Relaxed structures: Fm-3m NiSi2(110) on C2/m NbAs2(001)

3 cells of NiSi2(110) on 4 of NbAs2(001), with [1-1-2] along [010]; the film is strained by +3.4% and +0.6% in the plane and −1.1% along its normal. The learned potential PET-MAD placed the film on the substrate, for up to three pairs of terminations. DFT then relaxed up to 6 Å on each side of the interface, with the rest of the substrate held and the rest of the film rigid, and the same atoms of each slab alone.

The interface (32 As, 16 Nb, 21 Ni and 42 Si atoms), relaxed in r2SCAN+rVV10:
111
Lattice="-6.809 0 0 0 -9.3619 0 0 0 38.4" pbc="T T F"
As -5.106 -8.638 6.593
As -1.701 -8.638 6.593
As -6.808 -3.957 6.593
As -3.403 -3.957 6.593
As -6.808 -6.936 7.05
As -3.403 -6.936 7.05
As -5.106 -2.255 7.05
As -1.701 -2.255 7.05
Nb -5.108 -7.724 9.074
Nb -1.703 -7.724 9.074
Nb -3.406 -3.043 9.074
Nb -0.001 -3.043 9.074
As -5.105 -5.052 9.587
As -1.7 -5.052 9.587
As -6.807 -0.371 9.587
As -3.402 -0.371 9.587
As -3.407 -7.227 11.146
As -0.003 -7.227 11.146
As -5.11 -2.546 11.146
As -1.705 -2.546 11.146
Nb -5.107 -9.247 11.703
Nb -1.702 -9.247 11.703
Nb -3.405 -4.566 11.703
Nb 0 -4.566 11.703
As -5.107 -5.399 13.576
As -1.702 -5.399 13.576
As -3.405 -0.718 13.576
As 0 -0.718 13.576
As -5.118 -7.822 13.947
As -1.703 -7.819 13.957
As -6.8 -3.141 13.967
As -3.398 -3.139 13.969
Nb -3.412 -8.653 15.811
Nb -0.012 -8.667 15.836
Nb -5.09 -3.982 15.854
Nb -1.688 -3.967 15.863
As -6.776 -5.966 16.417
As -3.404 -5.968 16.454
As -5.149 -1.316 16.476
As -1.706 -1.305 16.489
As -5.11 -7.987 17.799
As -1.728 -8.1 17.878
As -6.798 -3.41 17.93
As -3.377 -3.384 17.947
Nb -1.651 -5.53 18.45
Nb -5.087 -5.36 18.531
Nb -3.474 -0.63 18.459
Nb -6.801 -0.694 18.562
Si -4.971 -8.566 20.354
Si -0.169 -7.045 20.357
Ni -2.601 -7.87 20.494
Si -2.974 -5.483 20.554
Si -0.244 -2.328 20.605
Si -2.341 -0.882 20.621
Ni -0.413 -4.688 20.704
Si -5.002 -3.882 20.652
Ni -4.884 -1.512 20.678
Si -1.425 -8.538 22.354
Si -3.718 -7.068 22.372
Ni -5.977 -7.778 22.46
Si -6.022 -5.45 22.477
Ni -3.767 -4.659 22.534
Si -1.525 -3.925 22.487
Si -3.714 -2.304 22.459
Si -6.002 -0.766 22.495
Ni -1.443 -1.577 22.559
Si -4.838 -8.569 24.322
Ni -2.579 -7.793 24.323
Si -0.332 -7.021 24.327
Si -2.582 -5.455 24.347
Ni -0.33 -4.678 24.393
Si -4.9 -3.902 24.363
Si -0.289 -2.337 24.366
Ni -4.86 -1.555 24.391
Si -2.613 -0.775 24.361
Si -1.43 -8.575 26.228
Ni -5.995 -7.799 26.229
Si -3.752 -7.023 26.23
Si -5.969 -5.454 26.228
Ni -3.725 -4.679 26.229
Si -1.482 -3.902 26.23
Si -3.699 -2.334 26.228
Ni -1.456 -1.558 26.229
Si -6.022 -0.782 26.23
Si -4.814 -8.585 28.082
Ni -2.59 -7.799 28.096
Si -0.364 -7.013 28.082
Si -2.545 -5.465 28.082
Ni -0.321 -4.678 28.096
Si -4.904 -3.892 28.082
Si -0.275 -2.344 28.082
Ni -4.86 -1.558 28.096
Si -2.634 -0.771 28.082
Ni -5.996 -7.8 29.851
Ni -3.726 -4.679 29.851
Ni -1.456 -1.559 29.851
Si -1.417 -8.582 30.007
Si -3.764 -7.015 30.009
Si -5.956 -5.461 30.007
Si -1.494 -3.894 30.009
Si -3.686 -2.341 30.007
Si -6.033 -0.774 30.009
Ni -2.586 -7.792 31.754
Ni -0.316 -4.671 31.754
Ni -4.856 -1.551 31.754
Si -4.91 -8.525 31.872
Si -0.263 -7.06 31.871
Si -2.64 -5.404 31.872
Si -4.803 -3.939 31.871
Si -0.37 -2.284 31.872
Si -2.533 -0.819 31.871

The strained slab of Fm-3m NiSi2(110) alone (21 Ni and 42 Si atoms), relaxed in r2SCAN+rVV10:
63
Lattice="-6.809 0 0 0 -9.3619 0 0 0 25.6" pbc="T T F"
Si -4.9 -8.508 7.149
Si -0.261 -7.069 7.149
Si -2.631 -5.387 7.149
Si -4.801 -3.949 7.149
Si -0.361 -2.267 7.149
Si -2.531 -0.828 7.149
Ni -2.58 -7.788 7.255
Ni -0.311 -4.668 7.255
Ni -4.85 -1.547 7.255
Si -1.414 -8.562 9
Si -3.748 -7.016 9
Si -5.954 -5.441 9
Si -1.478 -3.895 9
Si -3.684 -2.321 9
Si -6.017 -0.775 9
Ni -5.985 -7.789 9.159
Ni -3.716 -4.668 9.159
Ni -1.446 -1.548 9.159
Si -4.82 -8.571 10.937
Ni -2.582 -7.79 10.926
Si -0.343 -7.009 10.937
Si -2.55 -5.451 10.937
Ni -0.312 -4.67 10.926
Si -4.883 -3.889 10.937
Si -0.281 -2.33 10.937
Ni -4.851 -1.549 10.926
Si -2.613 -0.768 10.937
Si -1.422 -8.568 12.802
Ni -5.987 -7.792 12.803
Si -3.744 -7.016 12.804
Si -5.961 -5.447 12.802
Ni -3.717 -4.672 12.803
Si -1.474 -3.895 12.804
Si -3.691 -2.326 12.802
Ni -1.447 -1.551 12.803
Si -6.013 -0.774 12.804
Si -4.806 -8.578 14.656
Ni -2.582 -7.792 14.669
Si -0.356 -7.005 14.656
Si -2.536 -5.458 14.656
Ni -0.312 -4.671 14.669
Si -4.896 -3.885 14.656
Si -0.267 -2.337 14.656
Ni -4.852 -1.551 14.669
Si -2.626 -0.764 14.656
Ni -5.987 -7.793 16.425
Ni -3.718 -4.672 16.425
Ni -1.448 -1.551 16.425
Si -1.408 -8.575 16.581
Si -3.755 -7.008 16.582
Si -5.948 -5.454 16.581
Si -1.486 -3.887 16.582
Si -3.678 -2.333 16.581
Si -6.025 -0.766 16.582
Ni -2.578 -7.785 18.328
Ni -0.308 -4.664 18.328
Ni -4.847 -1.544 18.328
Si -4.902 -8.518 18.445
Si -0.255 -7.053 18.445
Si -2.632 -5.397 18.445
Si -4.794 -3.932 18.445
Si -0.362 -2.276 18.445
Si -2.525 -0.811 18.445

The interface (32 As, 16 Nb, 21 Ni and 42 Si atoms), relaxed in r2SCAN+rVV10:
111
Lattice="-6.809 0 0 0 -9.3619 0 0 0 40.32" pbc="T T F"
As -3.404 -6.224 7.203
As 0.001 -6.224 7.203
As -5.106 -1.543 7.203
As -1.702 -1.543 7.203
Nb -5.106 -7.722 8.594
Nb -1.701 -7.722 8.594
Nb -6.808 -3.041 8.594
Nb -3.403 -3.041 8.594
As -5.103 -5.067 9.148
As -1.699 -5.067 9.148
As -6.806 -0.386 9.148
As -3.401 -0.386 9.148
As -3.404 -7.231 10.692
As 0 -7.231 10.692
As -5.107 -2.551 10.692
As -1.702 -2.551 10.692
Nb -5.106 -9.242 11.285
Nb -1.701 -9.242 11.285
Nb -6.808 -4.561 11.285
Nb -3.403 -4.561 11.285
As -5.107 -5.399 13.149
As -1.702 -5.399 13.149
As -3.405 -0.718 13.149
As 0 -0.718 13.149
As -5.107 -7.811 13.537
As -1.702 -7.811 13.537
As -3.405 -3.13 13.537
As 0 -3.13 13.537
Nb -6.802 -8.636 15.423
Nb -3.402 -8.645 15.434
Nb -5.109 -3.972 15.405
Nb -1.699 -3.962 15.404
As -3.408 -5.972 16.032
As -0.011 -5.972 15.981
As -1.695 -1.291 16.027
As -5.09 -1.288 16.068
As -0.005 -3.357 17.432
As -3.411 -3.349 17.398
As -1.709 -8.058 17.506
As -5.089 -8.032 17.5
Nb -5.169 -5.34 18.048
Nb -1.719 -5.367 18.05
Nb -3.348 -0.732 18.13
Nb -0.006 -0.7 18.096
As -1.606 -1.872 19.778
As -3.495 -5.236 19.932
As -5.087 -1.204 19.939
As -0.015 -6.069 19.985
Si -3.307 -8.482 21.824
Si -1.128 -0.487 21.776
Ni -5.625 -9.242 21.908
Si -5.533 -6.945 21.875
Si -1.145 -5.264 21.931
Si -3.289 -3.787 21.852
Ni -1.134 -2.907 21.926
Si -5.716 -2.263 21.913
Ni -3.333 -6.181 22.042
Si -6.77 -8.451 23.707
Si -6.755 -3.776 23.72
Ni -4.495 -2.999 23.727
Si -4.447 -0.636 23.699
Ni -2.196 -9.243 23.839
Si -2.171 -6.93 23.775
Ni -6.745 -6.107 23.765
Si -4.506 -5.344 23.755
Si -2.233 -2.185 23.763
Ni -5.604 -9.238 25.617
Si -3.371 -8.454 25.636
Si -5.592 -6.887 25.61
Si -1.094 -5.358 25.625
Si -3.321 -3.771 25.596
Ni -1.068 -3.023 25.639
Si -5.633 -2.22 25.604
Si -1.033 -0.676 25.631
Ni -3.345 -6.111 25.654
Ni -2.201 -9.242 27.497
Si -6.767 -8.466 27.498
Si -2.175 -6.897 27.496
Ni -6.74 -6.121 27.497
Si -4.497 -5.345 27.498
Si -6.715 -3.776 27.496
Ni -4.471 -3.001 27.497
Si -2.228 -2.224 27.498
Si -4.445 -0.656 27.496
Ni -5.605 -9.242 29.363
Si -3.379 -8.455 29.35
Si -5.56 -6.907 29.35
Ni -3.336 -6.121 29.363
Si -1.11 -5.335 29.35
Si -3.29 -3.787 29.35
Ni -1.066 -3 29.363
Si -5.649 -2.214 29.35
Si -1.02 -0.666 29.35
Ni -2.202 -9.242 31.119
Ni -6.741 -6.122 31.119
Ni -4.471 -3.001 31.119
Si -6.779 -8.457 31.276
Si -2.162 -6.904 31.275
Si -4.509 -5.337 31.276
Si -6.701 -3.783 31.275
Si -2.239 -2.216 31.276
Si -4.431 -0.663 31.275
Ni -5.601 -9.235 33.022
Ni -3.331 -6.114 33.022
Ni -1.062 -2.993 33.022
Si -3.278 -8.502 33.139
Si -5.655 -6.847 33.139
Si -1.009 -5.382 33.139
Si -3.385 -3.726 33.139
Si -5.548 -2.261 33.139
Si -1.116 -0.606 33.139
